Relaxed structures from a DFT study of Hf in place of Al at the 180° domain wall on (10-10) in wurtzite AlN

They can include metastable forms and reference structures, such as a clean host or a free molecule. Learned potentials proposed many of the starting structures, and made any amorphous part.

The defect with the wall at one place (Al107HfN108, charge +1), relaxed in r2SCAN+rVV10:
216
Lattice="9.8285 0 0 0 9.4973 0 -0.001 1.5844 24.7418" pbc="T T T"
N 2.676 2.287 0.953
Al 4.604 2.287 0.958
N 7.59 2.287 0.952
Al 9.518 2.287 0.956
N 2.676 5.453 0.953
Al 4.604 5.453 0.958
N 7.59 5.453 0.953
Al 9.518 5.453 0.956
N 2.676 8.618 0.954
Al 4.604 8.618 0.959
N 7.59 8.618 0.953
Al 9.518 8.618 0.957
N 0.234 0.704 1.846
Al 2.13 0.704 1.834
N 5.148 0.704 1.85
Al 7.043 0.704 1.834
N 0.235 3.87 1.843
Al 2.13 3.87 1.832
N 5.149 3.87 1.848
Al 7.043 3.87 1.832
N 0.234 7.035 1.847
Al 2.13 7.036 1.834
N 5.149 7.036 1.85
Al 7.043 7.036 1.834
N 2.685 0.705 3.672
Al 4.585 0.704 3.671
N 7.599 0.705 3.672
Al 9.499 0.705 3.667
N 2.687 3.87 3.668
Al 4.585 3.87 3.669
N 7.599 3.87 3.669
Al 9.499 3.87 3.662
N 2.685 7.035 3.672
Al 4.585 7.035 3.671
N 7.599 7.035 3.672
Al 9.499 7.035 3.667
N 0.228 2.291 4.575
Al 2.132 2.289 4.57
N 5.142 2.288 4.584
Al 7.044 2.288 4.572
N 0.228 5.449 4.575
Al 2.132 5.451 4.57
N 5.142 5.452 4.584
Al 7.044 5.452 4.572
N 0.228 8.619 4.577
Al 2.131 8.619 4.571
N 5.141 8.619 4.586
Al 7.044 8.619 4.572
N 2.685 2.291 6.407
Al 4.586 2.29 6.402
N 7.596 2.29 6.41
Al 9.498 2.296 6.387
N 2.685 5.449 6.407
Al 4.586 5.45 6.402
Al 9.498 5.444 6.387
N 7.596 5.451 6.41
N 2.682 8.619 6.411
Al 4.584 8.619 6.403
N 7.598 8.619 6.41
Al 9.5 8.619 6.389
N 0.226 0.716 7.295
Al 2.13 0.711 7.301
N 5.139 0.705 7.324
Al 7.038 0.706 7.303
N 0.225 3.87 7.324
Al 2.129 3.87 7.313
N 5.139 3.87 7.329
Al 7.04 3.87 7.315
N 0.226 7.024 7.295
Al 2.13 7.029 7.301
N 5.139 7.035 7.324
Al 7.038 7.034 7.303
N 2.686 0.719 9.142
Al 4.584 0.719 9.139
Al 9.492 0.735 9.089
Al 4.582 3.87 9.146
Al 9.5 3.87 9.142
N 2.686 7.022 9.142
Al 4.584 7.021 9.139
Al 9.492 7.005 9.089
N 7.591 0.702 9.15
N 2.676 3.87 9.155
N 7.599 3.87 9.154
N 7.591 7.038 9.15
N 0.262 8.619 9.925
Al 2.174 8.619 10
Al 6.998 8.619 10.025
N 0.218 2.281 10.075
Al 2.126 2.291 10.06
N 5.139 2.29 10.071
Al 7.036 2.291 10.056
Al 2.126 5.449 10.06
Al 7.036 5.449 10.056
N 0.218 5.46 10.075
N 5.139 5.451 10.071
N 5.102 8.619 10.073
N 2.693 2.302 11.892
Al 4.583 2.303 11.899
N 7.593 2.284 11.896
Al 9.488 2.335 11.907
N 2.693 5.439 11.892
Al 4.583 5.438 11.899
Al 9.488 5.406 11.907
N 7.593 5.457 11.896
N 2.596 8.619 11.9
Al 4.546 8.619 11.905
N 7.541 8.619 11.896
Hf 9.597 8.619 11.909
N 0.215 3.87 12.809
Al 2.145 3.87 12.801
N 5.133 3.87 12.802
Al 7.052 3.87 12.799
Al 2.209 6.987 12.838
N 5.08 7.037 12.805
Al 7.002 7.01 12.803
N 5.08 10.201 12.804
Al 7.002 10.228 12.803
Al 2.209 10.251 12.838
N 0.26 0.827 12.876
N 0.26 6.914 12.876
Al 0.316 3.871 14.726
N 2.245 3.871 14.703
Al 5.238 3.871 14.718
N 7.167 3.871 14.697
N 2.273 7.033 14.729
Al 5.216 7.035 14.731
N 7.148 7.034 14.69
N 2.273 10.205 14.729
Al 5.216 10.204 14.731
N 7.148 10.204 14.69
Al 0.354 7.008 14.78
Al 0.354 10.231 14.78
Al 2.803 2.302 15.618
N 4.693 2.294 15.608
Al 7.703 2.289 15.599
N 9.601 2.298 15.625
Al 2.803 5.439 15.618
N 4.693 5.447 15.608
N 9.601 5.443 15.625
Al 7.703 5.453 15.599
Al 2.807 8.619 15.624
N 4.694 8.619 15.612
Al 7.701 8.619 15.588
N 9.609 8.619 15.592
N 2.237 2.291 17.434
Al 5.254 2.289 17.446
N 7.152 2.288 17.424
N 2.237 5.451 17.434
Al 5.254 5.452 17.446
N 7.152 5.454 17.424
N 2.234 8.619 17.434
Al 5.258 8.619 17.447
N 7.158 8.619 17.417
Al 0.336 2.295 17.458
Al 0.336 5.447 17.458
Al 0.334 8.619 17.45
N 4.695 3.871 18.344
Al 7.703 3.871 18.346
N 4.695 7.037 18.34
Al 7.705 7.036 18.343
N 9.608 7.036 18.342
N 4.695 10.202 18.34
Al 7.705 10.203 18.343
N 9.608 10.203 18.342
Al 2.793 3.871 18.355
N 9.605 3.871 18.353
Al 2.792 7.035 18.35
Al 2.792 10.204 18.35
Al 0.333 3.871 20.184
N 2.236 3.871 20.172
Al 5.248 3.871 20.178
N 7.149 3.871 20.166
Al 0.333 7.037 20.178
N 2.236 7.037 20.168
Al 5.247 7.037 20.176
N 7.15 7.037 20.163
Al 0.333 10.202 20.178
N 2.236 10.203 20.168
Al 5.247 10.203 20.176
N 7.15 10.202 20.163
Al 2.793 2.288 21.08
N 4.693 2.287 21.079
Al 7.706 2.288 21.077
N 9.606 2.287 21.081
Al 2.793 5.454 21.08
N 4.693 5.454 21.079
Al 7.706 5.454 21.077
N 9.606 5.455 21.081
Al 2.793 8.62 21.079
N 4.693 8.62 21.078
Al 7.707 8.62 21.076
N 9.607 8.62 21.079
Al 0.334 2.287 22.916
N 2.229 2.288 22.903
Al 5.249 2.288 22.915
N 7.144 2.288 22.9
Al 0.334 5.455 22.916
N 2.229 5.454 22.903
Al 5.249 5.454 22.915
N 7.144 5.454 22.9
Al 0.334 8.62 22.915
N 2.23 8.62 22.902
Al 5.249 8.62 22.914
N 7.144 8.62 22.9
Al 2.775 3.871 23.791
N 4.703 3.871 23.796
Al 7.688 3.871 23.789
N 9.616 3.871 23.795
Al 2.775 7.037 23.791
N 4.703 7.037 23.796
Al 7.688 7.037 23.789
N 9.616 7.037 23.795
Al 2.775 10.202 23.791
N 4.703 10.202 23.797
Al 7.688 10.202 23.79
N 9.616 10.202 23.796

The defect with the wall at one place (Al107HfN108, charge +1), relaxed in r2SCAN+rVV10:
216
Lattice="9.8285 0 0 0 9.4973 0 -0.001 1.5844 24.7418" pbc="T T T"
N 2.677 2.286 0.953
Al 4.605 2.287 0.958
N 7.591 2.287 0.953
Al 9.519 2.286 0.956
N 2.677 5.453 0.953
Al 4.605 5.453 0.958
N 7.591 5.453 0.953
Al 9.519 5.453 0.956
N 2.677 8.618 0.954
Al 4.605 8.618 0.959
N 7.591 8.618 0.954
Al 9.519 8.618 0.958
N 0.235 0.704 1.846
Al 2.131 0.704 1.833
N 5.149 0.704 1.849
Al 7.044 0.704 1.834
N 0.236 3.87 1.843
Al 2.131 3.87 1.831
N 5.149 3.87 1.848
Al 7.044 3.87 1.832
N 0.235 7.035 1.847
Al 2.131 7.035 1.834
N 5.149 7.035 1.85
Al 7.044 7.035 1.834
N 2.686 0.704 3.671
Al 4.586 0.704 3.671
N 7.6 0.705 3.672
Al 9.5 0.705 3.667
N 2.688 3.87 3.668
Al 4.587 3.87 3.669
N 7.6 3.87 3.67
Al 9.5 3.87 3.662
N 2.687 7.035 3.671
Al 4.586 7.035 3.671
N 7.6 7.035 3.672
Al 9.5 7.035 3.667
N 0.23 2.291 4.575
Al 2.133 2.289 4.57
N 5.143 2.288 4.584
Al 7.045 2.288 4.572
N 0.23 5.449 4.575
Al 2.133 5.451 4.57
N 5.143 5.452 4.584
Al 7.045 5.452 4.572
N 0.229 8.618 4.577
Al 2.132 8.618 4.571
N 5.143 8.618 4.586
Al 7.046 8.618 4.573
N 2.687 2.291 6.406
Al 4.588 2.29 6.401
N 7.598 2.29 6.41
Al 9.499 2.296 6.387
N 2.687 5.449 6.406
Al 4.588 5.45 6.401
Al 9.499 5.444 6.387
N 7.598 5.45 6.41
N 2.683 8.619 6.411
Al 4.586 8.619 6.403
N 7.6 8.619 6.411
Al 9.502 8.619 6.389
N 0.228 0.716 7.295
Al 2.132 0.711 7.301
N 5.141 0.705 7.324
Al 7.04 0.706 7.305
N 0.227 3.87 7.325
Al 2.131 3.87 7.314
N 5.141 3.87 7.329
Al 7.042 3.87 7.317
N 0.228 7.024 7.295
Al 2.132 7.029 7.301
N 5.141 7.035 7.324
Al 7.04 7.034 7.305
N 2.689 0.719 9.141
Al 4.586 0.719 9.138
Al 9.493 0.736 9.088
Al 4.584 3.87 9.146
Al 9.5 3.87 9.142
N 2.689 7.021 9.141
Al 4.586 7.021 9.138
Al 9.493 7.004 9.088
N 7.592 0.702 9.152
N 2.678 3.87 9.154
N 7.6 3.87 9.157
N 7.592 7.038 9.152
N 0.265 8.619 9.921
Al 2.179 8.619 10
Al 7.002 8.619 10.033
N 0.22 2.281 10.076
Al 2.13 2.291 10.063
N 5.141 2.29 10.071
Al 7.04 2.291 10.063
Al 2.13 5.449 10.063
Al 7.04 5.449 10.063
N 0.22 5.46 10.076
N 5.141 5.451 10.071
N 5.104 8.619 10.073
N 2.69 2.301 11.894
Al 4.588 2.3 11.894
N 7.59 2.285 11.903
Al 9.491 2.336 11.904
N 2.69 5.44 11.894
Al 4.588 5.441 11.894
Al 9.492 5.404 11.904
N 7.59 5.456 11.903
N 2.588 8.619 11.9
Al 4.553 8.619 11.902
N 7.547 8.619 11.9
Hf 9.603 8.619 11.901
N 0.227 3.87 12.83
Al 2.13 3.87 12.821
N 5.14 3.87 12.821
Al 7.033 3.87 12.824
Al 2.179 6.984 12.85
N 5.104 7.038 12.818
Al 6.999 7.011 12.832
N 5.104 10.2 12.818
Al 6.999 10.227 12.832
Al 2.178 10.254 12.85
N 0.266 0.825 12.897
N 0.266 6.915 12.897
N 2.685 3.87 14.646
N 7.604 3.87 14.643
N 7.598 7.033 14.641
N 7.598 10.205 14.641
Al 4.583 3.87 14.663
Al 9.499 3.87 14.677
N 2.694 7.032 14.666
Al 4.585 7.034 14.68
Al 9.491 7.005 14.724
N 2.694 10.207 14.666
Al 4.585 10.204 14.68
Al 9.491 10.233 14.724
N 5.132 2.291 15.545
N 5.132 5.45 15.545
N 0.213 8.619 15.542
N 5.134 8.619 15.545
Al 7.057 8.619 15.547
N 0.217 2.303 15.576
Al 2.147 2.296 15.563
Al 7.055 2.295 15.551
N 0.217 5.438 15.576
Al 2.147 5.445 15.563
Al 7.055 5.446 15.551
Al 2.147 8.619 15.554
N 7.161 2.288 17.444
N 7.161 5.453 17.444
N 2.244 8.619 17.446
N 7.165 8.619 17.441
Al 0.323 2.294 17.483
N 2.251 2.29 17.455
Al 5.232 2.289 17.464
Al 0.323 5.447 17.483
N 2.251 5.451 17.455
Al 5.232 5.453 17.464
Al 0.319 8.619 17.471
Al 5.236 8.619 17.464
Al 2.798 3.871 18.349
N 4.691 3.871 18.345
Al 7.706 3.871 18.342
Al 2.794 7.037 18.342
N 4.689 7.038 18.341
Al 7.707 7.036 18.339
N 9.602 7.037 18.345
Al 2.794 10.202 18.342
N 4.689 10.201 18.341
Al 7.707 10.203 18.339
N 9.602 10.202 18.345
N 9.601 3.871 18.359
Al 0.335 3.871 20.189
N 2.236 3.871 20.171
Al 5.25 3.871 20.182
N 7.15 3.871 20.167
Al 0.335 7.037 20.183
N 2.236 7.037 20.166
Al 5.25 7.037 20.18
N 7.15 7.037 20.164
Al 0.335 10.202 20.183
N 2.236 10.202 20.166
Al 5.25 10.202 20.18
N 7.15 10.202 20.164
Al 2.793 2.287 21.078
N 4.693 2.287 21.079
Al 7.706 2.288 21.076
N 9.607 2.286 21.082
Al 2.793 5.455 21.078
N 4.693 5.455 21.078
Al 7.706 5.454 21.076
N 9.607 5.455 21.081
Al 2.792 8.62 21.077
N 4.693 8.62 21.078
Al 7.706 8.62 21.075
N 9.607 8.62 21.08
Al 0.335 2.287 22.917
N 2.23 2.288 22.902
Al 5.249 2.288 22.915
N 7.144 2.288 22.901
Al 0.335 5.455 22.917
N 2.23 5.454 22.902
Al 5.249 5.454 22.915
N 7.144 5.454 22.901
Al 0.335 8.62 22.916
N 2.23 8.62 22.901
Al 5.249 8.62 22.915
N 7.144 8.62 22.9
Al 2.775 3.871 23.79
N 4.703 3.871 23.796
Al 7.689 3.871 23.789
N 9.617 3.871 23.795
Al 2.775 7.037 23.79
N 4.703 7.037 23.796
Al 7.688 7.037 23.789
N 9.617 7.038 23.796
Al 2.775 10.202 23.791
N 4.703 10.202 23.797
Al 7.689 10.202 23.79
N 9.617 10.202 23.797
